Relaxed surfaces of MgSnP2 (I-42d)

Miller indices refer to the conventional cell with roughly a = 5.9 Å, c = 11.5 Å. A slab's termination, or an adsorbate's site, needn't be the most stable one. Unless it was free, the lattice is the bulk crystal's, which may come from another functional.

A (110) slab with CO added as an adsorbate (1 C, 4 Mg, 1 O, 8 P and 4 Sn atoms), relaxed in r2SCAN+rVV10 with the first 8 atoms held:
18
Lattice="7.0807 0 0 -2.1892 6.7338 0 0 0 20.5899" pbc="T T F"
P -1.067 5.871 5.603
P 3.615 2.586 5.807
Mg 3.341 0.083 6.278
Sn 5.815 3.622 6.389
Mg -2.067 6.604 7.837
P 0.162 2.417 8.039
Sn 2.53 3.301 7.953
P 2.604 5.819 8.052
P 3.664 2.415 10.042
Mg -1.07 3.432 9.994
P -0.988 5.952 10.081
Sn 1.465 6.585 10.195
Mg 2.964 3.674 12.075
P 0.264 2.53 12.17
P 2.581 6.087 12.387
Sn -1.941 6.47 12.442
C 5.869 2.88 12.762
O 4.76 3.11 13.139

A (110) slab with CO added as an adsorbate (1 C, 4 Mg, 1 O, 8 P and 4 Sn atoms), relaxed in r2SCAN+rVV10 with the first 8 atoms held:
18
Lattice="7.0807 0 0 -2.1892 6.7338 0 0 0 20.5899" pbc="T T F"
P -1.067 5.871 5.603
P 3.615 2.586 5.807
Mg 3.341 0.083 6.278
Sn 5.815 3.622 6.389
Mg -2.067 6.604 7.837
P 0.162 2.417 8.039
Sn 2.53 3.301 7.953
P 2.604 5.819 8.052
Mg -1.087 3.402 10.003
P 3.652 2.428 10.074
P -0.989 5.911 10.069
Sn 1.445 6.598 10.186
Mg 2.487 3.692 11.888
P 0.286 2.294 11.996
P 2.546 6.082 12.378
Sn -1.949 6.298 12.465
C 6.113 2.786 12.964
O 5.165 3.055 13.581

A (110) slab with CO added as an adsorbate (1 C, 4 Mg, 1 O, 8 P and 4 Sn atoms), relaxed in r2SCAN+rVV10 with the first 8 atoms held:
18
Lattice="7.0807 0 0 -2.1892 6.7338 0 0 0 20.5899" pbc="T T F"
P -1.067 5.871 5.603
P 3.615 2.586 5.807
Mg 3.341 0.083 6.278
Sn 5.815 3.622 6.389
Mg -2.067 6.604 7.837
P 0.162 2.417 8.039
Sn 2.53 3.301 7.953
P 2.604 5.819 8.052
P 3.705 2.459 10.028
P -0.935 5.795 10.059
Sn 1.436 6.675 10.131
Mg -0.959 3.245 10.247
Sn 6.909 0.27 11.708
Mg 2.354 3.404 11.924
P 2.52 5.965 12.281
P 0.042 2.52 12.486
C 3.515 2.642 13.804
O 3.894 2.327 14.813

A (110) slab with CO added as an adsorbate (1 C, 4 Mg, 1 O, 8 P and 4 Sn atoms), relaxed in r2SCAN+rVV10 with the first 8 atoms held:
18
Lattice="7.0807 0 0 -2.1892 6.7338 0 0 0 20.5899" pbc="T T F"
P -1.067 5.871 5.603
P 3.615 2.586 5.807
Mg 3.341 0.083 6.278
Sn 5.815 3.622 6.389
Mg -2.067 6.604 7.837
P 0.162 2.417 8.039
Sn 2.53 3.301 7.953
P 2.604 5.819 8.052
P 3.692 2.463 10.039
P -0.929 5.789 10.054
Sn 1.438 6.677 10.132
Mg -0.966 3.239 10.24
Sn 6.913 0.255 11.703
Mg 2.343 3.402 11.947
P 2.525 5.953 12.275
P 0.04 2.508 12.469
O 3.6 2.615 13.578
C 4.372 2.013 14.165

A (110) slab (4 Mg, 8 P and 4 Sn atoms), relaxed in r2SCAN+rVV10 with the first 8 atoms held:
16
Lattice="7.0807 0 0 -2.1892 6.7338 0 0 0 20.5899" pbc="T T F"
P -1.067 5.871 5.603
P 3.615 2.586 5.807
Mg 3.341 0.083 6.278
Sn 5.815 3.622 6.389
Mg -2.067 6.604 7.837
P 0.162 2.417 8.039
Sn 2.53 3.301 7.953
P 2.604 5.819 8.052
P 3.697 2.453 10.04
P -0.931 5.783 10.054
Sn 1.435 6.668 10.137
Mg -0.972 3.234 10.257
Sn 6.91 0.253 11.701
Mg 2.239 3.451 11.814
P 2.52 5.955 12.282
P 0.025 2.5 12.493
